Relaxed point defects in CdMg3Te4 (P-43m)

Each is one defect in a periodic cell, named by the atoms that it adds and removes. Nearby atoms may have rearranged, and its site needn't be the most stable one. Unless it was free, the lattice is the bulk crystal's, which may come from another functional.

P in place of one Te atom (Cd6Mg18PTe23, charge +1), relaxed in r2SCAN+rVV10:
48
Lattice="6.458 -6.458 6.458 6.458 -6.458 -6.458 6.458 12.916 0" pbc="T T T"
Te 11.231 4.805 -4.763
Te 8.108 1.555 -4.704
P 8.383 -4.152 -4.154
Mg 6.08 -3.491 -3.495
Mg 9.859 -0.12 -3.348
Mg 12.907 3.199 -3.201
Mg 9.6 6.483 -3.241
Mg 9.573 -6.149 -3.127
Te 8.391 -2.32 -2.307
Te 11.238 -11.164 -1.663
Te 8.034 -8.004 -1.696
Te 8.094 4.777 -1.694
Te 11.541 -4.918 -1.603
Te 14.643 -1.616 -1.58
Te 11.268 1.572 -1.639
Te 4.666 1.712 -1.575
Te 11.149 8.068 -1.576
Mg 9.816 -3.398 -0.1
Mg 9.705 3.23 -0.05
Cd 6.576 6.531 -0.111
Mg 3.204 -3.153 0.034
Cd 12.912 -0.039 -0.002
Mg 16.03 3.322 -0.039
Cd 12.87 6.456 0.003
Cd 13.035 -6.569 0.086
Mg 16.103 -3.312 0.071
Mg 3.171 3.286 0.313
Cd 6.069 0.382 0.379
Te 11.146 -8.025 1.611
Te 8.032 -4.745 1.572
Te 11.256 -1.699 1.579
Te 8.205 1.589 1.638
Te 14.521 1.655 1.592
Te 5.102 4.837 1.561
Te 11.243 4.831 1.636
Te 8.098 8.145 1.628
Te 4.67 -1.542 1.763
Mg 9.592 -6.362 3.205
Mg 12.863 -3.265 3.243
Mg 6.481 -3.129 3.222
Mg 12.883 3.215 3.193
Mg 9.666 6.499 3.206
Mg 9.735 -0.096 3.271
Mg 6.602 3.242 3.267
Te 8.076 -8.072 4.793
Te 11.266 1.643 4.82
Te 8.169 -1.714 4.895
Cd 12.488 6.139 6.109

P in place of one Te atom (Cd6Mg18PTe23, charge +3), loosely relaxed in r2SCAN+rVV10:
48
Lattice="6.458 -6.458 6.458 6.458 -6.458 -6.458 6.458 12.916 0" pbc="T T T"
Te 11.178 4.867 -4.678
Te 11.356 -1.793 -4.622
P 8.368 -4.329 -4.244
Mg 5.999 -3.747 -3.653
Mg 9.908 0.479 -3.599
Mg 9.61 -6.303 -3.138
Mg 12.885 3.297 -3.139
Mg 9.49 6.459 -3.109
Te 9.119 -2.347 -2.911
Te 11.247 -11.138 -1.62
Te 8.056 -8.013 -1.625
Te 11.589 -5.098 -1.62
Te 14.608 -1.509 -1.632
Te 4.717 1.593 -1.6
Te 11.266 1.653 -1.584
Te 11.152 8.055 -1.552
Te 7.919 4.773 -1.509
Cd 6.608 6.821 -0.183
Mg 10.061 -3.493 -0.056
Mg 3.162 -3.148 -0.003
Cd 12.939 0.012 0.027
Mg 9.692 3.282 0.026
Mg 16.033 3.305 0.031
Cd 12.883 6.457 0.022
Cd 13.044 -6.731 0.128
Mg 16.053 -3.119 0.058
Mg 3.096 3.052 0.136
Cd 6.071 0.315 0.428
Te 8.083 -4.691 1.483
Te 14.393 -4.72 1.595
Te 11.254 -1.632 1.571
Te 8.207 1.561 1.625
Te 11.185 -8.078 1.714
Te 4.682 -1.633 1.745
Te 14.501 1.659 1.675
Te 11.249 4.87 1.662
Te 8.05 8.205 1.694
Mg 9.526 -6.378 3.182
Mg 6.499 -3.179 3.21
Mg 12.835 3.227 3.223
Mg 9.704 6.563 3.199
Mg 12.769 -3.204 3.283
Mg 9.699 -0.105 3.278
Mg 6.743 3.08 3.415
Te 14.478 4.86 4.809
Te 8.193 -1.767 4.889
Te 11.132 1.699 4.854
Cd 12.433 6.129 6.137

P in place of one Te atom (Cd6Mg18PTe23, atomic moments summing to 0.5 μB), relaxed in r2SCAN+rVV10:
48
Lattice="6.458 -6.458 6.458 6.458 -6.458 -6.458 6.458 12.916 0" pbc="T T T"
Cd 6.581 -6.37 -6.147
P 8.105 -4.762 -4.85
Te 11.294 -1.627 -4.805
Te 11.264 4.803 -4.816
Mg 9.572 -6.396 -3.514
Mg 6.506 -3.329 -3.486
Mg 9.657 -0.006 -3.243
Mg 12.909 3.199 -3.236
Mg 9.664 6.457 -3.238
Te 11.196 -4.864 -1.751
Te 8.097 -8.044 -1.741
Te 4.861 -4.814 -1.725
Te 8.054 -1.711 -1.736
Te 14.547 -1.64 -1.633
Te 4.79 1.648 -1.582
Te 11.262 1.622 -1.636
Te 8.09 4.808 -1.635
Te 11.36 -11.299 -1.518
Te 1.62 -1.575 -1.53
Cd 6.46 -6.457 -0.051
Cd 12.863 -6.46 -0.074
Mg 9.662 -3.257 -0.056
Cd 6.464 -0.056 -0.06
Mg 9.661 -9.639 -0.048
Mg 3.269 -3.259 -0.038
Mg 16.13 -3.249 -0.005
Cd 12.91 0.004 0.014
Mg 9.686 3.22 0.024
Cd 6.486 6.452 0.023
Mg 3.17 3.148 0.183
Te 11.238 -8.06 1.611
Te 8.085 -4.833 1.626
Te 14.498 -4.834 1.613
Te 4.848 -1.675 1.62
Te 11.259 -1.666 1.606
Te 8.089 1.582 1.628
Te 14.54 1.678 1.631
Te 11.301 4.836 1.635
Te 8.15 8.077 1.657
Mg 12.882 -3.239 3.241
Mg 9.701 -0.031 3.245
Mg 6.461 3.209 3.222
Mg 9.671 -6.447 3.266
Mg 6.477 -3.243 3.265
Mg 12.927 3.273 3.278
Mg 9.748 6.456 3.293
Te 11.298 1.625 4.833
Te 8.122 -1.677 4.879

P in place of one Te atom (Cd6Mg18PTe23, charge +2, atomic moments summing to 0.5 μB), relaxed in r2SCAN+rVV10:
48
Lattice="6.458 -6.458 6.458 6.458 -6.458 -6.458 6.458 12.916 0" pbc="T T T"
Te 8.054 1.615 -4.728
Te 11.219 4.822 -4.742
P 8.499 -4.177 -4.137
Mg 6.083 -3.532 -3.551
Mg 9.864 0.028 -3.434
Mg 12.906 3.205 -3.22
Mg 9.583 6.501 -3.226
Mg 9.602 -6.274 -3.087
Te 8.606 -2.411 -2.397
Te 8.074 4.796 -1.675
Te 14.479 4.881 -1.663
Te 11.228 -11.164 -1.646
Te 11.537 -4.91 -1.626
Te 14.634 -1.593 -1.58
Te 11.268 1.583 -1.642
Te 4.66 1.712 -1.57
Te 11.199 8.077 -1.594
Mg 9.703 3.249 -0.06
Cd 6.557 6.542 -0.081
Mg 9.84 -3.484 0.011
Mg 3.196 -3.164 0.005
Cd 12.909 -0.031 0.001
Mg 16.027 3.301 -0.008
Cd 12.849 6.421 0.017
Cd 13.03 -6.551 0.073
Mg 16.102 -3.275 0.064
Mg 3.155 3.321 0.221
Cd 6.057 0.417 0.414
Te 11.184 -8.028 1.623
Te 8.015 -4.792 1.597
Te 11.23 -1.678 1.574
Te 8.212 1.602 1.631
Te 14.497 1.658 1.612
Te 5.076 4.824 1.581
Te 11.22 4.829 1.649
Te 8.099 8.153 1.619
Te 4.68 -1.563 1.735
Mg 9.593 -6.39 3.232
Mg 6.458 -3.156 3.218
Mg 12.857 3.214 3.204
Mg 9.659 6.515 3.205
Mg 12.832 -3.217 3.261
Mg 9.731 -0.069 3.278
Mg 6.643 3.246 3.266
Te 11.252 1.647 4.844
Te 14.519 4.833 4.796
Te 8.13 -1.691 4.863
Cd 12.46 6.112 6.095

P in place of one Te atom (Cd12Mg36PTe47, charge -1), relaxed in r2SCAN+rVV10:
96
Lattice="6.458 12.916 6.458 6.458 6.458 -12.916 -6.458 12.916 -6.458" pbc="T T T"
Mg -0.01 16.179 -16.167
Te 1.658 17.761 -14.596
Mg 3.215 16.162 -12.952
Cd -0.004 19.368 -12.959
Mg 3.225 22.594 -12.96
Mg 3.272 9.672 -12.929
Cd 0.004 12.919 -12.919
Mg -3.223 16.146 -12.922
Te 4.859 11.247 -11.273
Te 1.648 14.555 -11.282
Te -1.628 17.743 -11.289
Te 4.819 17.74 -11.298
Te 1.634 21.004 -11.294
Te 4.82 24.181 -11.297
Mg 6.628 9.513 -9.868
Mg 3.269 6.445 -9.706
Mg -0.002 9.691 -9.686
Mg 3.256 12.885 -9.717
Mg -0.02 16.127 -9.676
Mg 6.46 16.148 -9.706
Mg 3.222 19.366 -9.698
Mg 6.464 22.598 -9.695
Mg 3.234 25.83 -9.704
Mg -3.237 12.91 -9.648
Te 4.851 8.115 -8.138
Te 1.638 11.286 -8.099
Te 8.073 11.25 -8.136
Te 4.828 14.547 -8.116
Te -1.669 14.579 -8.072
Te 1.631 17.737 -8.097
Te 8.092 17.738 -8.102
Te 4.816 21.007 -8.099
Te 1.635 24.197 -8.103
Te 8.099 24.186 -8.091
Te 4.826 27.468 -8.109
Cd 0.003 6.46 -6.46
Mg -3.244 9.724 -6.47
Mg 3.25 9.669 -6.494
Cd -0.032 12.914 -6.476
Cd 6.483 12.889 -6.503
Mg 3.231 16.132 -6.476
Mg 9.72 16.174 -6.454
Cd 6.468 19.379 -6.459
Mg 3.225 22.604 -6.452
Cd -0.027 19.354 -6.446
Mg -3.401 15.969 -6.294
Cd -6.222 13.152 -6.229
Te 8.101 14.547 -4.851
Te -1.664 17.71 -4.861
Te 11.325 17.781 -4.874
Te 1.645 8.099 -4.825
Te -1.668 11.309 -4.815
Te 4.832 11.275 -4.844
Te 1.635 14.548 -4.837
P -4.782 14.588 -4.791
Te 4.82 17.737 -4.833
Te 1.622 21.012 -4.82
Te 8.1 21.015 -4.819
Te 4.817 24.205 -4.822
Mg -3.401 13.079 -3.41
Mg -0.025 9.708 -3.258
Mg 3.231 12.907 -3.253
Mg -0.004 3.216 -3.19
Mg 3.213 6.431 -3.215
Mg 6.455 9.678 -3.239
Mg -0.031 16.141 -3.249
Mg 6.47 16.14 -3.245
Mg -3.226 19.344 -3.245
Mg 3.223 19.373 -3.23
Mg 0.012 22.633 -3.201
Te 1.634 11.282 -1.652
Te -1.662 14.526 -1.679
Te 4.825 14.546 -1.652
Te -1.647 21.008 -1.653
Te 1.662 4.785 -1.611
Te -1.631 8.093 -1.646
Te 4.816 8.093 -1.643
Te 1.63 17.723 -1.645
Te 8.098 17.742 -1.646
Te 4.813 21.013 -1.635
Te 1.593 24.242 -1.597
Cd 0.003 6.428 -0.017
Mg 3.223 9.691 -0.008
Cd -0.025 12.936 -0.039
Cd 6.463 12.922 0.005
Mg 3.233 16.14 -0.002
Cd -0.003 19.378 -0.012
Te 1.637 8.089 1.626
Te 4.822 11.279 1.628
Te 1.639 14.536 1.629
Te 8.1 14.556 1.639
Te 4.834 17.728 1.635
Te 1.64 21.007 1.633
Mg 3.234 19.367 3.226
Mg 3.257 12.929 3.251
Te 4.866 14.505 4.858
